Relaxed point defects in PdAs2 (Pa-3)

Each is one defect in a periodic cell, named by the atoms that it adds and removes. Nearby atoms may have rearranged, and its site needn't be the most stable one. Unless it was free, the lattice is the bulk crystal's, which may come from another functional.

One interstitial H atom (As32HPd16), relaxed in r2SCAN+rVV10 with the lattice free:
49
Lattice="6.0351 6.0472 -6.0103 -6.0298 6.0089 -6.0434 -5.9967 5.9936 5.9949" pbc="T T T"
Pd 0.029 12.017 -11.97
As 0.69 11.321 -9.681
Pd -0.031 9.018 -9.006
As -2.329 9.721 -8.312
As -0.721 12.723 -8.302
As -3.679 6.682 -6.677
As -5.335 9.711 -6.701
As 0.685 9.705 -6.701
As -3.731 12.71 -6.727
As -5.318 15.701 -6.713
Pd -0.026 5.995 -5.986
Pd -3.027 8.999 -6.004
Pd 3 9.006 -6.003
Pd -0.013 12.021 -5.996
Pd -3.007 15.01 -6.015
As -6.745 8.292 -5.308
As -0.716 8.31 -5.293
As -2.352 11.3 -5.323
As 0.692 5.331 -3.684
As -3.725 8.279 -3.695
As 2.308 8.311 -3.69
As -5.418 11.277 -3.736
As 0.754 11.268 -3.744
As -3.737 14.318 -3.722
Pd -3.172 11.964 -3.053
Pd 0.045 3.039 -2.985
Pd -3.031 5.969 -2.991
Pd 3.004 6.012 -2.987
Pd -6.046 8.975 -3.002
Pd -0.013 9.016 -2.985
Pd -9.024 11.98 -3.023
H -1.788 12.819 -2.569
As -2.327 3.651 -2.303
As -0.732 6.709 -2.29
As -8.355 9.667 -2.315
As -2.344 9.704 -2.309
As -6.738 12.705 -2.298
As -3.732 6.684 -0.691
As -5.329 9.677 -0.694
As -3.733 12.689 -0.698
Pd -0.023 6.004 0.008
Pd -3.011 8.998 -0.002
As -2.327 5.275 0.697
As -6.723 8.287 0.719
As -0.706 8.309 0.717
As -8.313 11.252 0.712
As -2.293 11.31 0.685
As -3.658 8.304 2.307
As -6.287 6.756 3.805
